Relaxed structures: monolayer PtTe2 on Pb(111)

The learned potential PET-MAD placed the sheet on the contact. DFT then relaxed the sheet and the contact's outer planes.

The sheet on a slab of the contact (Pb36Pt7Te14), relaxed in r2SCAN+rVV10:
57
Lattice="-1.9793 10.2847 0 -7.9172 -6.8565 0 0 0 28.6349" pbc="T T F"
Pb -5.278 -4.571 7.046
Pb -2.639 -2.286 7.046
Pb -5.938 -1.143 7.046
Pb 0 0 7.046
Pb -3.299 1.143 7.046
Pb -6.598 2.285 7.046
Pb -0.66 3.428 7.046
Pb -3.959 4.571 7.046
Pb -1.32 6.857 7.046
Pb -6.598 -3.047 9.767
Pb -3.959 -0.762 9.767
Pb -7.257 0.381 9.767
Pb -1.319 1.524 9.767
Pb -4.618 2.666 9.767
Pb -7.917 3.809 9.767
Pb -1.979 4.952 9.767
Pb -5.278 6.095 9.767
Pb -2.639 8.38 9.767
Pb -7.257 -4.952 12.768
Pb -4.618 -2.666 12.768
Pb -7.917 -1.524 12.768
Pb -1.979 -0.381 12.768
Pb -5.278 0.762 12.768
Pb -8.577 1.905 12.768
Pb -2.639 3.047 12.768
Pb -5.938 4.19 12.768
Pb -3.299 6.476 12.768
Pb -5.353 -4.554 15.518
Pb -6.577 2.322 15.495
Pb -9.867 3.346 15.521
Pb -3.997 4.559 15.544
Pb -1.33 6.829 15.535
Pb -8.566 -3.41 15.559
Pb -5.918 -1.047 15.561
Pb -3.203 1.14 15.556
Pb -4.667 7.949 15.562
Te -6.221 -2.031 18.821
Te -8.211 1.393 18.8
Te -4.244 1.383 18.818
Te -0.285 1.394 18.804
Te -6.223 4.824 18.807
Te -2.273 4.819 18.799
Te -4.252 8.251 18.844
Pt -6.225 -4.325 20.22
Pt -8.206 -0.891 20.212
Pt -4.249 -0.892 20.238
Pt -6.229 2.537 20.214
Pt -2.269 2.534 20.215
Pt -4.248 5.962 20.226
Pt -2.263 9.394 20.224
Te -8.211 -3.178 21.628
Te -4.254 -3.185 21.646
Te -6.235 0.257 21.634
Te -2.261 0.257 21.643
Te -8.203 3.677 21.629
Te -4.246 3.678 21.629
Te -2.259 7.1 21.635

The sheet on a slab of the contact (Pb45Pt7Te14), relaxed in r2SCAN+rVV10:
66
Lattice="-1.9793 10.2847 0 -7.9172 -6.8565 0 0 0 31.5031" pbc="T T F"
Pb -7.257 -4.952 7.154
Pb -4.618 -2.666 7.154
Pb -7.917 -1.524 7.154
Pb -1.979 -0.381 7.154
Pb -5.278 0.762 7.154
Pb -8.577 1.905 7.154
Pb -2.639 3.047 7.154
Pb -5.938 4.19 7.154
Pb -3.299 6.476 7.154
Pb -5.278 -4.571 9.841
Pb -2.639 -2.286 9.841
Pb -5.938 -1.143 9.841
Pb 0 0 9.841
Pb -3.299 1.143 9.841
Pb -6.598 2.285 9.841
Pb -0.66 3.428 9.841
Pb -3.959 4.571 9.841
Pb -1.32 6.857 9.841
Pb -6.598 -3.047 12.812
Pb -3.959 -0.762 12.812
Pb -7.257 0.381 12.812
Pb -1.319 1.524 12.812
Pb -4.618 2.666 12.812
Pb -7.917 3.809 12.812
Pb -1.979 4.952 12.812
Pb -5.278 6.095 12.812
Pb -2.639 8.38 12.812
Pb -7.257 -4.952 15.668
Pb -4.618 -2.666 15.668
Pb -7.917 -1.524 15.668
Pb -1.979 -0.381 15.668
Pb -5.278 0.762 15.668
Pb -8.577 1.905 15.668
Pb -2.639 3.047 15.668
Pb -5.938 4.19 15.668
Pb -3.299 6.476 15.668
Pb -5.292 -4.568 18.412
Pb -5.94 -1.123 18.423
Pb -3.279 1.143 18.423
Pb -6.603 2.287 18.4
Pb -9.887 3.419 18.416
Pb -3.971 4.551 18.449
Pb -1.339 6.853 18.442
Pb -4.628 7.988 18.419
Pb -8.566 -3.417 18.48
Te -8.22 1.39 21.536
Te -0.286 1.4 21.538
Te -6.212 4.81 21.548
Te -2.272 4.812 21.523
Te -6.222 -2.043 21.572
Te -4.256 1.372 21.573
Te -4.251 8.251 21.606
Pt -6.222 -4.335 22.966
Pt -8.205 -0.896 22.953
Pt -4.252 -0.899 22.995
Pt -6.234 2.53 22.972
Pt -2.274 2.528 22.953
Pt -4.248 5.958 22.972
Pt -2.264 9.392 22.975
Te -8.219 -3.183 24.367
Te -4.257 -3.194 24.399
Te -6.239 0.247 24.389
Te -2.26 0.258 24.394
Te -8.208 3.673 24.38
Te -4.238 3.678 24.378
Te -2.257 7.085 24.381
